Relaxed structures: Ag(111) on Ti2N(101) (anti-rutile structure)

The metal film is strained to fit the substrate, and the learned potential PET-MAD placed it. DFT then relaxed the substrate's upper half and the film's two nearest planes, with the rest of the film rigid.

The substrate's slab alone (32 N and 64 Ti atoms), relaxed in r2SCAN+rVV10:
96
Lattice="-5.7764 4.9249 0 -11.5528 -9.8499 0 0 0 29.2668" pbc="T T F"
Ti -10.02 -6.443 5.503
Ti -12.914 -5.875 5.5
Ti -7.138 -5.875 5.5
Ti -10.02 -1.518 5.503
Ti -4.244 -1.518 5.503
Ti -7.138 -0.95 5.5
Ti -1.361 -0.95 5.5
Ti -4.244 3.407 5.503
N -11.767 -7.443 5.941
N -14.656 -4.868 5.941
N -8.88 -4.868 5.941
N -11.767 -2.518 5.941
N -5.99 -2.518 5.941
N -8.88 0.056 5.941
N -3.103 0.057 5.941
N -5.99 2.407 5.941
Ti -10.623 -8.944 6.745
Ti -10.623 -4.019 6.745
Ti -4.846 -4.019 6.745
Ti -13.51 -3.369 6.743
Ti -7.734 -3.369 6.743
Ti -4.846 0.906 6.745
Ti -7.734 1.555 6.743
Ti -1.957 1.556 6.743
Ti -11.686 -6.412 7.863
Ti -14.575 -5.902 7.863
Ti -8.798 -5.902 7.863
Ti -11.686 -1.486 7.863
Ti -5.91 -1.487 7.863
Ti -8.798 -0.977 7.863
Ti -3.022 -0.977 7.863
Ti -5.91 3.438 7.863
N -13.387 -7.395 8.602
N -16.274 -4.918 8.602
N -10.498 -4.918 8.602
N -13.387 -2.47 8.602
N -7.61 -2.47 8.602
N -10.498 0.007 8.602
N -4.722 0.007 8.602
N -7.61 2.455 8.602
Ti -12.151 -8.849 9.362
Ti -12.151 -3.924 9.362
Ti -6.374 -3.924 9.362
Ti -15.039 -3.463 9.362
Ti -9.263 -3.463 9.362
Ti -6.374 1.001 9.362
Ti -9.263 1.461 9.362
Ti -3.486 1.462 9.362
Ti -13.305 -6.406 10.425
Ti -7.529 -6.406 10.425
Ti -10.417 -5.908 10.425
Ti -7.529 -1.481 10.425
Ti -1.753 -1.481 10.425
Ti -10.417 -0.983 10.425
Ti -4.641 -0.983 10.425
Ti -4.641 3.942 10.425
N -9.198 -7.382 11.173
N -12.087 -4.931 11.172
N -6.311 -4.931 11.172
N -9.198 -2.457 11.173
N -3.422 -2.457 11.173
N -6.311 -0.007 11.172
N -0.534 -0.007 11.172
N -3.422 2.467 11.173
Ti -10.913 -8.347 11.902
Ti -13.802 -3.967 11.902
Ti -8.025 -3.967 11.902
Ti -10.913 -3.422 11.902
Ti -5.137 -3.422 11.902
Ti -8.025 0.958 11.902
Ti -2.249 0.958 11.902
Ti -5.137 1.503 11.902
Ti -14.84 -6.497 13.039
Ti -9.064 -6.497 13.039
Ti -11.952 -5.817 13.037
Ti -9.064 -1.572 13.039
Ti -3.287 -1.572 13.039
Ti -11.952 -0.892 13.037
Ti -6.175 -0.892 13.037
Ti -6.175 4.033 13.037
N -10.821 -7.329 13.834
N -13.709 -4.986 13.834
N -7.933 -4.986 13.834
N -10.821 -2.404 13.834
N -5.045 -2.404 13.834
N -7.933 -0.061 13.834
N -2.156 -0.061 13.834
N -5.045 2.521 13.834
Ti -12.586 -8.318 14.257
Ti -15.471 -3.994 14.258
Ti -9.695 -3.994 14.258
Ti -12.586 -3.393 14.257
Ti -6.809 -3.393 14.257
Ti -9.695 0.931 14.258
Ti -3.918 0.931 14.258
Ti -6.809 1.532 14.257

The strained film alone (60 Ag atoms), relaxed in r2SCAN+rVV10:
60
Lattice="-5.7764 4.9249 0 -11.5528 -9.8499 0 0 0 29.2668" pbc="T T F"
Ag -11.665 -8.229 16.582
Ag -14.361 -7.244 16.582
Ag -9.355 -6.259 16.582
Ag -12.05 -5.274 16.582
Ag -14.746 -4.289 16.582
Ag -7.044 -4.289 16.582
Ag -9.74 -3.304 16.582
Ag -12.435 -2.319 16.582
Ag -4.733 -2.319 16.582
Ag -7.429 -1.334 16.582
Ag -10.125 -0.349 16.582
Ag -2.423 -0.349 16.582
Ag -5.119 0.636 16.582
Ag -7.814 1.621 16.582
Ag -5.504 3.591 16.582
Ag -10.002 -7.818 18.873
Ag -12.698 -6.833 18.873
Ag -15.393 -5.848 18.873
Ag -7.692 -5.848 18.873
Ag -10.387 -4.863 18.873
Ag -13.083 -3.878 18.873
Ag -5.381 -3.878 18.873
Ag -8.077 -2.893 18.873
Ag -10.772 -1.908 18.873
Ag -3.07 -1.908 18.873
Ag -5.766 -0.923 18.873
Ag -8.462 0.062 18.873
Ag -0.76 0.062 18.873
Ag -3.455 1.047 18.873
Ag -6.151 2.032 18.873
Ag -11.032 -6.415 21.16
Ag -13.728 -5.43 21.16
Ag -16.423 -4.445 21.16
Ag -8.722 -4.445 21.16
Ag -11.417 -3.46 21.16
Ag -14.113 -2.475 21.16
Ag -6.411 -2.475 21.16
Ag -9.107 -1.49 21.16
Ag -11.802 -0.505 21.16
Ag -4.1 -0.505 21.16
Ag -6.796 0.48 21.16
Ag -9.492 1.465 21.16
Ag -1.79 1.465 21.16
Ag -4.486 2.45 21.16
Ag -7.181 3.435 21.16
Ag -11.674 -8.057 23.512
Ag -14.37 -7.072 23.512
Ag -9.363 -6.087 23.512
Ag -12.059 -5.102 23.512
Ag -14.755 -4.117 23.512
Ag -7.053 -4.117 23.512
Ag -9.749 -3.132 23.512
Ag -12.444 -2.147 23.512
Ag -4.742 -2.147 23.512
Ag -7.438 -1.162 23.512
Ag -10.134 -0.177 23.512
Ag -2.432 -0.177 23.512
Ag -5.127 0.808 23.512
Ag -7.823 1.793 23.512
Ag -5.512 3.763 23.512
